Relaxed point defects in Cu2GaAlSe4 (I-4)

Each is one defect in a periodic cell, named by the atoms that it adds and removes. Nearby atoms may have rearranged, and its site needn't be the most stable one. Unless it was free, the lattice is the bulk crystal's, which may come from another functional.

One Se vacancy (Al6Cu12Ga6Se23, charge +2), relaxed in r2SCAN:
47
Lattice="2.8012 -8.4036 -5.5336 2.8012 8.4036 -5.5336 8.4036 -2.8012 5.5336" pbc="T T T"
Cu 5.835 -2.955 -8.298
Se 4.297 -1.451 -6.983
Se 6.993 1.435 -6.955
Se 9.778 -1.381 -6.943
Se 4.202 4.223 -6.949
Se 7.128 -4.27 -6.763
Cu 2.878 -2.786 -5.586
Ga 5.659 -0.012 -5.59
Ga 5.543 -5.648 -5.521
Cu 8.502 -2.723 -5.445
Cu 3.039 2.824 -5.402
Se 9.749 1.425 -4.17
Se 6.923 4.214 -4.222
Se 4.204 7.014 -4.19
Se 7.004 -7 -4.122
Se 4.188 -4.2 -4.144
Se 9.839 -4.171 -4.063
Se 6.994 -1.414 -4.127
Se 12.583 -1.405 -4.146
Se 4.195 1.238 -4.071
Al 4.887 3.356 -3.368
Cu 8.787 -0.4 -3.056
Al 5.579 -8.387 -2.772
Cu 2.775 -5.6 -2.802
Al 5.614 -2.836 -2.786
Cu 8.409 -5.608 -2.746
Al 11.255 -2.766 -2.682
Cu 2.637 -0.034 -2.733
Se 9.717 4.211 -1.555
Se 4.227 -1.349 -1.494
Se 9.809 -6.978 -1.374
Se 7.008 -4.195 -1.4
Se 9.915 -1.363 -1.276
Se 1.317 1.362 -1.348
Ga 2.834 -2.709 -0.119
Ga 8.382 -8.389 -0.01
Cu 5.578 -5.58 -0.049
Ga 8.439 -2.829 -0.013
Cu 11.046 5.496 0.004
Cu 5.266 -0.374 0.349
Ga 8.902 3.215 0.406
Se 9.815 -4.269 1.356
Se 7.065 -1.404 1.385
Se 9.874 1.324 1.447
Cu 5.479 -2.704 2.634
Al 8.402 -5.642 2.724
Al 8.365 -0.001 2.835

One Se vacancy (Al6Cu12Ga6Se23, charge -2), loosely relaxed in r2SCAN:
47
Lattice="2.8012 -8.4036 -5.5336 2.8012 8.4036 -5.5336 8.4036 -2.8012 5.5336" pbc="T T T"
Cu 5.777 -2.881 -8.189
Se 4.193 -1.438 -6.964
Se 7.039 1.353 -6.957
Se 7.218 -4.378 -6.937
Se 9.814 -1.422 -6.934
Se 4.178 4.215 -6.935
Ga 5.676 -5.628 -5.549
Cu 8.413 -2.827 -5.51
Ga 5.557 -0.042 -5.542
Ga 11.168 -0.013 -5.475
Cu 8.383 2.795 -5.513
Se 4.105 1.402 -4.274
Se 7.129 -7.048 -4.23
Se 4.24 -4.211 -4.157
Se 9.832 -4.149 -4.076
Se 6.999 -1.402 -4.14
Se 12.605 -1.432 -4.11
Se 9.726 1.388 -4.051
Se 6.961 4.125 -4.09
Se 4.244 6.973 -4.122
Al 5.683 -8.402 -2.82
Cu 2.815 -5.597 -2.769
Cu 8.428 -5.599 -2.776
Al 5.605 -2.793 -2.752
Cu 2.882 -0.044 -2.786
Cu 7.577 0.705 -2.754
Al 5.761 2.347 -2.755
Al 11.143 -2.767 -2.704
Al 11.132 2.845 -2.714
Se 9.816 -7.056 -1.367
Se 6.985 -4.215 -1.374
Se 4.308 -1.368 -1.35
Se 9.693 -1.332 -1.444
Se 1.414 1.313 -1.332
Se 9.689 4.091 -1.32
Cu 6.313 0.962 -0.719
Cu 11.078 0.037 -0.05
Cu 11.198 -5.612 0.004
Ga 2.872 -2.832 -0.01
Ga 8.401 -2.763 0.013
Cu 11.148 5.5 -0.006
Ga 8.106 2.374 0.053
Se 7 -1.296 1.33
Se 9.78 -4.227 1.409
Se 9.905 1.365 1.573
Cu 5.672 -2.839 2.703
Al 8.469 -0.065 2.8

One Se vacancy (Al6Cu12Ga6Se23, charge +1, atomic moments summing to 0.7 μB), loosely relaxed in r2SCAN:
47
Lattice="2.8012 -8.4036 -5.5336 2.8012 8.4036 -5.5336 8.4036 -2.8012 5.5336" pbc="T T T"
Cu 5.837 -2.995 -8.271
Al 8.392 0.007 -8.299
Se 4.292 -1.454 -6.984
Se 9.787 -1.401 -6.957
Se 6.981 1.413 -6.956
Se 4.182 4.237 -6.974
Se 7.16 -4.309 -6.733
Cu 2.882 -2.804 -5.597
Ga 5.633 -0.015 -5.571
Cu 8.34 2.82 -5.566
Ga 5.549 -5.666 -5.525
Cu 8.501 -2.711 -5.435
Cu 3.046 2.806 -5.412
Se 9.764 1.412 -4.211
Se 6.864 4.199 -4.219
Se 4.229 6.984 -4.175
Se 7.008 -6.995 -4.096
Se 4.193 -4.209 -4.143
Se 9.803 -4.171 -4.069
Se 6.992 -1.407 -4.124
Se 12.572 -1.402 -4.147
Se 4.206 1.237 -4.049
Al 4.711 3.46 -3.449
Cu 8.8 -0.393 -3.068
Cu 2.768 -5.601 -2.799
Al 5.62 -2.839 -2.788
Cu 8.422 -5.584 -2.723
Al 11.204 -2.797 -2.715
Cu 2.615 -0.023 -2.748
Se 9.643 4.158 -1.663
Se 4.224 -1.347 -1.508
Se 9.834 -7 -1.399
Se 6.985 -4.195 -1.375
Se 9.923 -1.358 -1.284
Se 1.295 1.301 -1.291
Ga 2.844 -2.723 -0.142
Ga 8.4 -8.396 -0.039
Ga 8.44 -2.816 -0.017
Cu 10.963 5.389 0.004
Cu 5.246 -0.366 0.345
Ga 9.297 3.58 0.723
Se 9.824 -4.274 1.325
Se 7.074 -1.371 1.354
Se 9.898 1.263 1.462
Cu 5.484 -2.696 2.568
Al 8.369 -5.605 2.7
Al 8.424 -0.035 2.832

One Se vacancy (Al6Cu12Ga6Se23, charge -1, atomic moments summing to 0.7 μB), loosely relaxed in r2SCAN:
47
Lattice="2.8012 -8.4036 -5.5336 2.8012 8.4036 -5.5336 8.4036 -2.8012 5.5336" pbc="T T T"
Cu 5.731 -2.873 -8.249
Se 7.162 -4.356 -6.953
Se 4.199 -1.436 -6.958
Se 7.057 1.383 -6.979
Se 9.804 -1.415 -6.943
Se 4.201 4.222 -6.933
Ga 5.647 -5.612 -5.556
Ga 5.603 -0.025 -5.573
Cu 8.392 -2.814 -5.503
Ga 11.131 -0.016 -5.466
Cu 8.397 2.802 -5.521
Se 7.128 -7.045 -4.26
Se 4.238 -4.188 -4.155
Se 9.812 -4.234 -4.153
Se 4.178 1.385 -4.223
Se 12.586 -1.426 -4.114
Se 7.037 -1.33 -4.084
Se 6.993 4.096 -4.06
Se 4.233 6.997 -4.148
Se 9.696 1.397 -4.022
Al 5.683 -8.402 -2.835
Cu 2.806 -5.597 -2.777
Cu 8.398 -5.61 -2.767
Al 5.617 -2.776 -2.759
Al 11.142 -2.822 -2.77
Cu 2.866 -0.041 -2.773
Al 5.796 2.352 -2.66
Al 11.146 2.834 -2.725
Cu 7.747 0.612 -2.5
Se 9.715 -1.34 -1.456
Se 6.991 -4.208 -1.385
Se 1.386 1.343 -1.369
Se 9.777 -7.036 -1.345
Se 4.309 -1.356 -1.337
Se 9.692 4.111 -1.347
Cu 6.243 0.751 -0.56
Ga 8.166 2.378 -0.105
Cu 11.191 -5.598 0.002
Ga 2.872 -2.841 0.027
Ga 8.396 -2.76 -0.004
Cu 11.148 -0.001 -0.036
Cu 11.134 5.537 -0.004
Se 6.976 -1.254 1.282
Se 9.768 -4.207 1.408
Se 9.852 1.355 1.488
Cu 5.668 -2.794 2.69
Al 8.415 -0.031 2.797

One Cu vacancy (Al6Cu11Ga6Se24, charge -1), relaxed in r2SCAN:
47
Lattice="2.8012 -8.4036 -5.5336 2.8012 8.4036 -5.5336 8.4036 -2.8012 5.5336" pbc="T T T"
Cu 5.602 -2.8 -8.306
Al 8.391 0.01 -8.266
Se 6.962 1.413 -6.995
Se 4.237 4.195 -6.99
Se 7.012 -4.211 -6.927
Se 4.188 -1.41 -6.919
Se 9.803 -1.404 -6.923
Ga 5.643 0.013 -5.572
Cu 2.838 2.842 -5.581
Cu 8.364 2.764 -5.587
Ga 5.56 5.591 -5.563
Ga 5.584 -5.572 -5.494
Cu 2.844 -2.834 -5.494
Cu 8.403 -2.803 -5.533
Cu 13.973 -2.752 -5.495
Ga 11.223 -0.039 -5.489
Se 4.209 1.41 -4.16
Se 9.799 1.432 -4.157
Se 6.997 4.19 -4.155
Se 7.007 -7.024 -4.134
Se 4.183 -4.244 -4.08
Se 9.806 -4.196 -4.131
Se 7.006 -1.409 -4.137
Se 12.627 -1.362 -4.067
Se 4.205 7.019 -4.142
Cu 8.404 -5.616 -2.759
Al 5.583 -2.816 -2.8
Al 11.23 -2.79 -2.785
Cu 2.807 0 -2.774
Cu 8.421 0.007 -2.78
Al 5.6 2.801 -2.78
Cu 8.397 5.594 -2.775
Al 11.212 2.79 -2.736
Se 9.816 -7.014 -1.375
Se 6.988 -4.197 -1.4
Se 4.217 -1.403 -1.395
Se 9.819 -1.401 -1.397
Se 1.4 1.409 -1.389
Se 6.998 1.407 -1.399
Se 9.815 4.219 -1.385
Ga 8.411 -2.807 -0.009
Cu 5.604 0.002 -0.003
Ga 8.407 2.811 0
Se 9.802 -4.218 1.397
Se 7.009 -1.391 1.392
Se 9.808 1.382 1.385
Al 8.406 0.002 2.776

One Ga vacancy (Al6Cu12Ga5Se24, charge -3), loosely relaxed in r2SCAN:
47
Lattice="2.8012 -8.4036 -5.5336 2.8012 8.4036 -5.5336 8.4036 -2.8012 5.5336" pbc="T T T"
Cu 5.514 -2.74 -8.273
Se 7.003 -4.166 -6.929
Se 9.78 -1.392 -6.948
Se 4.24 -1.313 -6.876
Se 6.969 1.31 -6.878
Se 4.208 4.201 -6.93
Cu 2.851 -2.757 -5.624
Cu 8.352 2.735 -5.591
Ga 5.603 -5.556 -5.533
Cu 13.996 -2.802 -5.518
Cu 8.338 -2.729 -5.469
Ga 11.185 -0.036 -5.522
Cu 2.855 2.765 -5.465
Se 7.018 -7.017 -4.178
Se 9.785 -4.166 -4.164
Se 6.913 -1.359 -4.181
Se 4.273 1.37 -4.194
Se 4.204 -4.173 -4.135
Se 12.591 -1.419 -4.118
Se 9.798 1.395 -4.122
Se 6.993 4.169 -4.129
Se 4.222 7.018 -4.137
Cu 8.401 -5.595 -2.784
Al 5.714 -2.768 -2.82
Cu 8.372 -0.119 -2.798
Cu 2.846 0.083 -2.813
Al 5.477 2.764 -2.819
Al 11.217 2.783 -2.766
Cu 8.385 5.596 -2.777
Al 5.555 -8.296 -2.723
Cu 2.901 -5.658 -2.743
Al 11.25 -2.902 -2.702
Se 9.799 -7.016 -1.388
Se 6.994 -4.227 -1.361
Se 4.222 -1.419 -1.421
Se 9.84 -1.409 -1.384
Se 1.381 1.415 -1.386
Se 6.996 1.419 -1.44
Se 9.807 4.183 -1.392
Cu 5.623 -0.001 -0.053
Ga 2.827 -2.791 0.004
Ga 8.435 -2.814 -0.018
Ga 8.352 2.788 0.008
Se 9.817 -4.222 1.408
Se 7.013 -1.393 1.387
Se 9.792 1.39 1.381
Al 8.404 0.011 2.767

One Ga vacancy (Al6Cu12Ga5Se24, charge -2, atomic moments summing to 0.8 μB), loosely relaxed in r2SCAN:
47
Lattice="2.8012 -8.4036 -5.5336 2.8012 8.4036 -5.5336 8.4036 -2.8012 5.5336" pbc="T T T"
Cu 5.597 0.001 -11.048
Cu 5.504 -2.733 -8.257
Se 9.778 -1.391 -6.953
Se 6.995 -4.167 -6.934
Se 4.234 -1.303 -6.865
Se 6.963 1.305 -6.864
Se 4.206 4.194 -6.927
Cu 2.859 -2.761 -5.619
Cu 8.363 2.73 -5.607
Ga 5.606 -5.568 -5.532
Cu 8.344 -2.73 -5.482
Ga 11.195 -0.038 -5.531
Cu 2.835 2.761 -5.475
Se 7.019 -7.017 -4.173
Se 9.775 -4.177 -4.171
Se 6.945 -1.361 -4.156
Se 4.254 1.365 -4.189
Se 4.2 -4.18 -4.136
Se 12.598 -1.416 -4.117
Se 9.807 1.405 -4.134
Se 6.995 4.165 -4.137
Se 4.211 7.017 -4.129
Cu 8.406 -5.602 -2.776
Al 5.677 -2.766 -2.811
Cu 8.389 -0.093 -2.794
Cu 2.846 0.085 -2.799
Al 5.497 2.767 -2.817
Cu 8.382 5.596 -2.781
Al 5.549 -8.296 -2.728
Cu 2.905 -5.656 -2.73
Al 11.254 -2.905 -2.726
Se 9.807 -7.014 -1.389
Se 6.991 -4.224 -1.38
Se 4.211 -1.411 -1.41
Se 9.839 -1.415 -1.397
Se 1.382 1.409 -1.387
Se 6.995 1.413 -1.434
Se 9.81 4.194 -1.395
Ga 2.815 -2.791 0.012
Ga 8.427 -2.819 -0.019
Cu 5.62 -0.001 -0.044
Ga 8.366 2.792 -0.007
Se 9.823 -4.221 1.4
Se 7.01 -1.397 1.381
Se 9.802 1.395 1.389
Al 8.419 -5.611 2.765
Al 8.402 0.003 2.764

One Al vacancy (Al5Cu12Ga6Se24, charge -3), loosely relaxed in r2SCAN:
47
Lattice="2.8012 -8.4036 -5.5336 2.8012 8.4036 -5.5336 8.4036 -2.8012 5.5336" pbc="T T T"
Al 8.386 0.007 -8.302
Cu 5.583 2.794 -8.258
Cu 5.701 -2.849 -8.218
Se 7.084 -4.321 -7.006
Se 4.201 -1.417 -6.955
Se 9.785 -1.415 -6.934
Se 7.008 1.379 -6.901
Se 4.185 4.231 -6.904
Ga 5.662 -5.48 -5.588
Cu 8.29 -2.855 -5.595
Ga 11.175 -0.006 -5.535
Ga 5.479 0.052 -5.455
Cu 2.846 2.716 -5.488
Cu 8.342 2.905 -5.489
Se 6.984 -7.022 -4.151
Se 9.823 -4.202 -4.184
Se 6.999 -1.408 -4.15
Se 4.22 7.007 -4.152
Se 4.182 -4.185 -4.105
Se 12.593 -1.418 -4.129
Se 9.788 1.417 -4.144
Se 4.284 1.48 -4.075
Se 6.913 4.144 -4.07
Cu 2.825 0.066 -2.876
Cu 8.361 5.551 -2.851
Cu 8.408 -5.601 -2.81
Al 5.595 -2.758 -2.769
Al 11.189 -2.848 -2.775
Cu 8.349 0.031 -2.69
Al 11.192 2.798 -2.748
Se 6.953 1.474 -1.462
Se 9.814 -7.02 -1.405
Se 6.993 -4.193 -1.412
Se 4.206 -1.357 -1.415
Se 9.823 -1.414 -1.414
Se 1.398 1.407 -1.37
Se 9.797 4.187 -1.386
Cu 5.696 0.049 -0.055
Ga 8.366 2.651 -0.057
Cu 11.207 -5.599 -0.007
Ga 8.4 -2.789 -0.012
Cu 11.204 5.587 -0.005
Ga 2.936 -2.84 0.053
Se 9.786 -4.216 1.392
Se 7.013 -1.389 1.403
Se 9.844 1.384 1.421
Al 8.449 -0.015 2.762

One Al vacancy (Al5Cu12Ga6Se24, charge -2, atomic moments summing to 0.8 μB), loosely relaxed in r2SCAN:
47
Lattice="2.8012 -8.4036 -5.5336 2.8012 8.4036 -5.5336 8.4036 -2.8012 5.5336" pbc="T T T"
Al 8.379 0.004 -8.3
Cu 5.589 2.802 -8.26
Cu 5.686 -2.846 -8.232
Se 7.074 -4.276 -6.966
Se 4.196 -1.425 -6.951
Se 9.786 -1.419 -6.938
Se 7.011 1.391 -6.904
Se 4.183 4.224 -6.906
Ga 5.655 -5.504 -5.577
Cu 8.298 -2.831 -5.564
Ga 11.182 -0.015 -5.543
Ga 5.487 0.063 -5.485
Cu 2.844 2.718 -5.481
Cu 2.804 8.388 -5.537
Se 9.813 -4.2 -4.176
Se 9.795 1.421 -4.157
Se 4.216 6.999 -4.153
Se 6.987 -7.025 -4.145
Se 4.182 -4.189 -4.119
Se 6.984 -1.395 -4.148
Se 12.602 -1.415 -4.131
Se 4.28 1.466 -4.081
Se 6.914 4.136 -4.063
Cu 2.842 0.061 -2.858
Cu 8.403 -5.602 -2.8
Al 5.589 -2.772 -2.772
Al 11.199 -2.84 -2.785
Al 11.2 2.799 -2.758
Cu 8.367 0.027 -2.72
Se 9.81 -7.015 -1.404
Se 6.989 -4.198 -1.412
Se 4.207 -1.368 -1.41
Se 9.825 -1.405 -1.41
Se 1.402 1.402 -1.377
Se 6.957 1.435 -1.445
Se 9.802 4.196 -1.395
Ga 8.368 2.692 -0.064
Cu 11.2 -5.599 0
Cu 5.542 -5.492 0.049
Ga 2.931 -2.853 0.049
Ga 8.399 -2.798 -0.017
Cu 5.689 0.039 -0.036
Se 9.796 -4.208 1.394
Se 7.009 -1.394 1.398
Se 9.836 1.382 1.411
Cu 5.565 -2.856 2.673
Al 8.437 -0.013 2.766

One interstitial Se atom (Al6Cu12Ga6Se25, charge -2), loosely relaxed in r2SCAN:
49
Lattice="2.8012 -8.4036 -5.5336 2.8012 8.4036 -5.5336 8.4036 -2.8012 5.5336" pbc="T T T"
Cu 5.831 -2.662 -8.217
Se 4.082 4.466 -7.076
Se 4.287 -1.317 -6.987
Se 6.99 1.509 -6.94
Se 7.083 -4.148 -6.841
Se 9.763 -1.274 -6.832
Cu 3.021 -2.917 -5.708
Ga 5.645 -5.612 -5.539
Ga 5.621 0.069 -5.534
Cu 8.543 -2.845 -5.44
Se 4.095 1.496 -4.325
Se 6.905 4.333 -4.254
Se 7.039 -1.379 -4.185
Se 7.025 -6.95 -4.096
Se 4.269 -4.2 -4.148
Se 12.599 -1.344 -4.132
Se 9.839 1.613 -4.136
Se 4.256 7.127 -4.15
Se 9.844 -4.293 -4.05
Al 5.42 2.972 -2.995
Cu 2.768 0.039 -2.921
Cu 8.398 0.139 -2.862
Al 5.654 -2.765 -2.807
Al 11.208 -2.78 -2.797
Al 5.609 -8.315 -2.741
Cu 2.725 -5.46 -2.747
Cu 8.425 -5.621 -2.642
Cu 8.081 5.35 -2.407
Se 6.825 1.612 -1.802
Se 4.19 -1.351 -1.54
Se 9.81 -1.319 -1.5
Se 9.92 -7.089 -1.424
Se 7.012 -4.123 -1.399
Se 1.456 1.298 -1.304
Se 9.551 3.917 -1.026
Cu 5.317 0.336 -0.384
Cu 11.166 0.202 -0.152
Ga 2.75 -2.678 -0.127
Cu 5.586 -5.495 -0.013
Ga 8.5 -2.747 0.018
Cu 11.057 5.521 -0.002
Ga 8.431 -8.248 0.054
Ga 8.301 2.245 0.293
Se 7.402 -0.024 0.663
Se 10.073 -4.314 1.132
Se 10.136 1.365 1.706
Se 7.425 -2.661 2.169
Al 8.289 -5.044 2.676
Al 8.487 -0.207 2.727

One interstitial Se atom (Al6Cu12Ga6Se25, charge -1, atomic moments summing to 0.7 μB), loosely relaxed in r2SCAN:
49
Lattice="2.8012 -8.4036 -5.5336 2.8012 8.4036 -5.5336 8.4036 -2.8012 5.5336" pbc="T T T"
Cu 5.75 -2.692 -8.257
Se 4.26 -1.34 -6.966
Se 4.163 4.335 -7.005
Se 7.055 -4.134 -6.873
Se 9.746 -1.297 -6.85
Se 7.003 1.487 -6.948
Cu 2.922 -2.842 -5.641
Ga 5.636 -5.566 -5.514
Cu 8.502 -2.836 -5.461
Ga 5.628 0.056 -5.546
Se 4.131 1.46 -4.26
Se 7.038 -1.377 -4.17
Se 12.632 -1.368 -4.174
Se 9.842 1.535 -4.166
Se 6.936 4.281 -4.239
Se 4.244 7.109 -4.151
Se 7.027 -6.901 -4.077
Se 9.863 -4.271 -4.11
Se 4.241 -4.153 -4.146
Cu 2.743 0.046 -2.878
Al 5.445 2.959 -2.948
Al 5.615 -8.323 -2.76
Cu 2.773 -5.514 -2.787
Al 11.244 -2.788 -2.82
Al 5.635 -2.743 -2.79
Cu 8.441 0.084 -2.844
Cu 8.431 -5.533 -2.654
Cu 8.07 5.343 -2.429
Se 6.893 1.585 -1.739
Se 9.857 -1.357 -1.499
Se 4.165 -1.342 -1.513
Se 9.89 -7.035 -1.438
Se 7.004 -4.088 -1.366
Se 1.478 1.391 -1.32
Se 9.686 3.971 -1.15
Cu 5.281 0.372 -0.352
Ga 2.773 -2.692 -0.081
Cu 11.178 0.116 -0.1
Ga 8.447 -8.304 0.006
Cu 5.609 -5.527 -0.028
Ga 8.421 -2.659 0.047
Cu 11.153 5.573 -0.047
Ga 8.337 2.376 0.175
Se 7.345 -0.211 0.58
Se 9.946 -4.262 1.225
Se 10.05 1.38 1.609
Se 7.354 -2.39 2.253
Al 8.389 -5.355 2.724
Al 8.44 -0.135 2.729

One interstitial Se atom (Al6Cu12Ga6Se25, charge -3, atomic moments summing to 0.7 μB), loosely relaxed in r2SCAN:
49
Lattice="2.8012 -8.4036 -5.5336 2.8012 8.4036 -5.5336 8.4036 -2.8012 5.5336" pbc="T T T"
Cu 5.8 -2.692 -8.219
Se 4.111 4.466 -7.069
Se 4.273 -1.302 -7.017
Se 6.985 1.507 -6.952
Se 7.114 -4.131 -6.84
Se 9.771 -1.251 -6.837
Cu 2.973 -2.871 -5.717
Ga 5.662 -5.594 -5.546
Cu 8.57 -2.817 -5.458
Ga 5.603 0.068 -5.535
Se 4.081 1.512 -4.344
Se 4.252 -4.173 -4.181
Se 7.031 -1.379 -4.203
Se 12.639 -1.337 -4.185
Se 9.859 1.65 -4.152
Se 6.923 4.346 -4.224
Se 7.036 -6.949 -4.092
Se 4.254 7.102 -4.14
Se 9.834 -4.221 -4.031
Al 5.419 2.964 -3
Cu 2.768 0.04 -2.939
Cu 8.408 0.158 -2.909
Al 5.605 -8.315 -2.75
Cu 2.738 -5.453 -2.769
Al 5.658 -2.778 -2.82
Al 11.216 -2.722 -2.824
Cu 8.441 -5.596 -2.648
Cu 8.083 5.28 -2.278
Se 6.801 1.583 -1.83
Se 4.201 -1.349 -1.555
Se 9.857 -1.264 -1.56
Se 9.933 -7.104 -1.459
Se 6.996 -4.123 -1.408
Se 1.494 1.284 -1.277
Se 9.55 3.816 -0.948
Cu 5.315 0.336 -0.371
Cu 11.154 0.223 -0.183
Ga 2.781 -2.674 -0.124
Ga 8.442 -8.225 0.047
Cu 5.572 -5.481 -0.025
Cu 11.057 5.481 -0.033
Ga 8.404 -2.596 0.051
Ga 8.256 2.19 0.368
Se 7.417 -0.149 0.601
Se 10.024 -4.272 1.119
Se 10.139 1.266 1.748
Se 7.431 -2.701 2.335
Al 8.306 -5.029 2.718
Al 8.473 -0.298 2.72

One interstitial Ga atom (Al6Cu12Ga7Se24, charge +1), loosely relaxed in r2SCAN:
49
Lattice="2.8012 -8.4036 -5.5336 2.8012 8.4036 -5.5336 8.4036 -2.8012 5.5336" pbc="T T T"
Cu 5.642 -2.792 -8.29
Al 8.367 -0.034 -8.241
Se 7.047 -4.198 -6.924
Se 4.212 -1.422 -6.924
Se 9.828 -1.387 -6.923
Se 7.002 1.395 -6.9
Se 4.22 4.206 -6.945
Ga 5.541 -5.525 -5.599
Cu 8.415 -2.765 -5.565
Cu 2.886 2.768 -5.571
Cu 2.81 -8.389 -5.522
Cu 2.807 -2.78 -5.528
Ga 5.604 -0.021 -5.52
Ga 11.191 -0.008 -5.453
Cu 8.381 2.774 -5.499
Ga 5.592 5.599 -5.521
Se 9.841 -4.096 -4.16
Se 6.864 -6.987 -4.145
Se 4.179 -4.188 -4.142
Se 7.011 -1.439 -4.147
Se 12.63 -1.417 -4.118
Se 4.204 1.381 -4.139
Se 9.787 1.413 -4.108
Se 7.001 4.196 -4.14
Se 4.205 7.026 -4.144
Cu 2.818 -5.616 -2.763
Al 5.583 -2.793 -2.787
Cu 8.426 -0.063 -2.805
Cu 2.754 0.027 -2.788
Al 5.591 2.801 -2.804
Cu 8.386 5.576 -2.763
Cu 8.327 -5.455 -2.699
Al 11.247 -2.777 -2.718
Se 7.049 1.399 -1.495
Se 4.149 -1.412 -1.443
Se 9.828 -1.396 -1.379
Se 1.369 1.417 -1.406
Se 9.853 4.236 -1.41
Se 9.788 -7.001 -1.298
Se 6.917 -4.173 -1.347
Cu 5.55 -0.08 -0.102
Ga 8.434 -2.831 -0.023
Ga 8.544 2.802 -0.009
Se 9.812 -4.215 1.386
Se 7.015 -1.483 1.389
Ga 6.713 1.447 1.367
Se 9.974 1.358 1.382
Al 8.431 0.031 2.738
Al 8.424 -5.605 2.764

One interstitial Ga atom (Al6Cu12Ga7Se24, charge +2, atomic moments summing to 0.8 μB), loosely relaxed in r2SCAN:
49
Lattice="2.8012 -8.4036 -5.5336 2.8012 8.4036 -5.5336 8.4036 -2.8012 5.5336" pbc="T T T"
Cu 5.607 -2.774 -8.281
Al 8.31 0.089 -8.212
Se 4.143 4.163 -6.961
Se 7.019 -4.176 -6.916
Se 4.209 -1.387 -6.915
Se 6.956 1.472 -6.87
Se 9.759 -1.356 -6.843
Ga 5.497 5.552 -5.599
Cu 2.805 -8.374 -5.529
Ga 5.58 -5.548 -5.548
Cu 2.832 -2.784 -5.532
Cu 8.397 -2.817 -5.497
Ga 5.584 0.004 -5.498
Cu 2.795 2.793 -5.512
Se 6.983 4.133 -4.162
Se 6.991 -6.925 -4.082
Se 4.204 -4.172 -4.13
Se 9.817 -4.173 -4.126
Se 7.032 -1.388 -4.142
Se 12.63 -1.408 -4.128
Se 4.19 1.424 -4.122
Se 9.798 1.408 -4.134
Se 4.16 7.045 -4.123
Cu 2.795 -5.578 -2.792
Al 5.656 -2.807 -2.8
Al 11.228 -2.79 -2.754
Cu 2.775 0.036 -2.785
Cu 8.422 -0.013 -2.765
Cu 8.445 -5.565 -2.738
Al 5.571 2.784 -2.72
Cu 8.447 5.511 -2.714
Se 4.199 -1.399 -1.457
Se 9.826 -6.975 -1.373
Se 7.003 -4.199 -1.385
Se 9.836 -1.385 -1.395
Se 1.409 1.409 -1.372
Se 7.045 1.423 -1.403
Se 9.84 4.185 -1.348
Ga 8.491 -2.853 -0.054
Ga 8.458 -8.367 0.049
Cu 5.649 -5.605 0.005
Cu 5.635 0.11 -0.044
Ga 8.41 2.805 0.058
Se 9.835 -4.224 1.405
Ga 4.462 -1.384 1.398
Se 7.147 -1.397 1.403
Se 9.841 1.403 1.411
Al 8.391 -5.594 2.744
Al 8.46 0.063 2.831

One interstitial Al atom (Al7Cu12Ga6Se24, charge +3), loosely relaxed in r2SCAN:
49
Lattice="2.8012 -8.4036 -5.5336 2.8012 8.4036 -5.5336 8.4036 -2.8012 5.5336" pbc="T T T"
Cu 5.619 -0.003 -11.042
Cu 5.496 -2.768 -8.296
Al 8.392 -0.001 -8.288
Se 7.005 1.443 -6.951
Se 6.94 -4.19 -6.928
Se 9.808 -1.434 -6.946
Se 4.186 -1.237 -6.896
Se 4.192 4.243 -6.913
Cu 8.257 -2.696 -5.667
Cu 2.968 2.694 -5.639
Ga 5.607 -5.631 -5.5
Ga 10.998 -0.076 -5.372
Ga 5.801 0.154 -5.341
Se 4.203 -4.182 -4.169
Se 12.656 -1.331 -4.162
Se 6.989 4.19 -4.152
Se 7.022 -7.029 -4.118
Se 9.923 -4.143 -4.146
Se 7.047 -1.431 -4.076
Se 4.185 1.393 -4.085
Se 9.73 1.488 -4.125
Se 4.178 7.01 -4.11
Cu 8.535 -5.65 -2.802
Cu 2.798 -5.519 -2.756
Cu 2.821 -0.1 -2.78
Cu 8.37 0.071 -2.758
Al 5.568 2.862 -2.772
Cu 8.394 5.554 -2.796
Al 5.591 -2.835 -2.742
Al 11.227 -2.541 -2.724
Al 11.208 -5.598 -2.646
Se 7.049 -4.256 -1.456
Se 9.832 -7.184 -1.407
Se 4.229 -1.424 -1.377
Se 1.464 1.303 -1.371
Se 6.907 1.401 -1.402
Se 9.871 4.258 -1.431
Se 9.745 -1.314 -1.345
Ga 8.419 2.808 -0.256
Cu 11.219 -5.634 -0.1
Cu 5.587 -5.54 -0.063
Ga 8.394 -2.865 -0.019
Ga 2.8 -2.776 0.022
Cu 5.573 -0.013 0.009
Se 9.84 -4.249 1.339
Se 6.961 -1.468 1.332
Se 9.708 1.361 1.399
Al 8.437 -5.593 2.743
Al 8.409 -0.284 2.763

One interstitial Al atom (Al7Cu12Ga6Se24, charge +2, atomic moments summing to 0.7 μB), relaxed in r2SCAN:
49
Lattice="2.8012 -8.4036 -5.5336 2.8012 8.4036 -5.5336 8.4036 -2.8012 5.5336" pbc="T T T"
Cu 5.606 -0.001 -11.047
Cu 5.477 -2.761 -8.323
Al 8.392 0.006 -8.289
Se 6.912 -4.189 -6.946
Se 9.745 -1.459 -6.942
Se 7.057 1.472 -6.94
Se 4.212 4.226 -6.931
Se 4.246 -1.236 -6.844
Cu 8.239 -2.746 -5.626
Cu 2.938 2.729 -5.616
Ga 5.594 -5.629 -5.51
Ga 11.021 -0.101 -5.415
Ga 5.778 0.145 -5.395
Se 4.208 -4.18 -4.163
Se 9.863 -4.115 -4.218
Se 7.019 -7.023 -4.129
Se 7.051 -1.416 -4.068
Se 12.637 -1.377 -4.135
Se 4.198 1.422 -4.093
Se 9.745 1.451 -4.101
Se 6.998 4.194 -4.149
Se 4.183 7.015 -4.126
Cu 2.817 -5.559 -2.77
Cu 8.53 -5.629 -2.816
Cu 2.823 -0.06 -2.785
Al 5.568 2.867 -2.768
Cu 8.381 5.587 -2.785
Al 11.208 -5.601 -2.666
Al 5.606 -2.823 -2.748
Al 11.233 -2.632 -2.72
Cu 8.387 0.044 -2.725
Se 9.769 -7.174 -1.352
Se 7.054 -4.242 -1.442
Se 4.225 -1.417 -1.387
Se 9.782 -1.351 -1.351
Se 1.434 1.326 -1.382
Se 6.91 1.404 -1.404
Se 9.865 4.255 -1.444
Ga 8.418 2.812 -0.239
Cu 11.217 -5.626 -0.075
Cu 5.632 -5.551 -0.019
Ga 2.804 -2.782 0.014
Ga 8.406 -2.849 -0.01
Cu 5.577 -0.016 0.01
Se 6.973 -1.447 1.349
Se 9.76 1.327 1.326
Se 9.835 -4.241 1.358
Al 8.435 -5.607 2.745
Al 8.392 -0.2 2.775
